Relaxed structures from a DFT study of CF2 adsorbed on bare Si0.5Ge0.5(100), with buckled dimers (p(2×2))

They can include metastable forms and reference structures, such as a clean host or a free molecule. Learned potentials proposed many of the starting structures, and made any amorphous part.

A slab (CF2Ge28H16Si28), relaxed in r2SCAN+rVV10 with the first 32 atoms held:
75
Lattice="11.0667 0 0 0 11.0667 0 0 0 27" pbc="T T F"
H 3.598 0.842 5.015
H 9.121 0.841 5.006
H 4.704 1.916 5.021
H 10.257 1.954 5.036
H 0.807 3.582 5.037
H 6.372 3.599 5.017
H 1.93 4.685 5.029
H 7.483 4.721 5.046
H 9.133 6.326 5.044
H 3.584 6.371 5
H 4.724 7.489 5.036
H 10.237 7.505 5.044
H 0.831 9.102 5.049
H 6.342 9.119 5.042
H 1.928 10.234 5.017
H 7.467 10.225 5.018
Ge 2.767 0 5.959
Ge 8.3 0 5.959
Si 0 2.767 5.959
Ge 5.533 2.767 5.959
Ge 2.767 5.533 5.959
Si 8.3 5.533 5.959
Si 0 8.3 5.959
Si 5.533 8.3 5.959
Si 1.383 1.383 7.343
Ge 6.917 1.383 7.343
Si 4.15 4.15 7.343
Ge 9.683 4.15 7.343
Si 1.383 6.917 7.343
Si 6.917 6.917 7.343
Ge 4.15 9.683 7.343
Ge 9.683 9.683 7.343
Si 2.712 2.825 8.67
Si 0.042 5.523 8.703
Ge 5.543 5.524 8.719
Ge 2.769 8.259 8.741
Si 8.243 8.323 8.687
Si 5.543 11.06 8.718
Ge 0.003 0.029 8.764
Ge 8.348 2.717 8.79
Ge 4.098 1.402 9.98
Ge 9.646 6.918 9.977
Si 1.415 9.685 10.049
Si 1.353 4.14 10.136
Si 6.958 4.153 10.052
Si 9.728 1.374 10.246
Ge 4.186 6.905 10.226
Ge 6.893 9.683 10.178
Ge 5.522 2.799 11.384
Si 8.285 5.543 11.361
Ge 11.057 8.32 11.39
Si 2.777 11.041 11.351
Si 0.054 2.745 11.577
Ge 2.74 5.486 11.61
Si 5.55 8.303 11.645
Ge 8.342 11.039 11.672
Si 1.512 1.324 12.846
Si 4.038 9.719 12.826
Ge 9.607 4.162 12.863
Si 7.04 6.893 12.871
Ge 6.952 1.573 12.961
Ge 4.074 3.988 13.032
Ge 1.443 7.056 12.997
Si 9.661 9.504 13.002
Si 6.197 4.849 13.63
Si 0.673 10.348 13.607
Si 10.396 6.258 13.657
Si 4.82 0.587 13.903
Ge 7.883 3.308 14.525
Ge 8.7 7.793 14.493
Ge 2.403 8.845 14.474
Ge 3.09 2.249 14.563
C 5.913 0.174 15.321
F 6.591 10.132 15.47
F 6.228 0.995 16.287
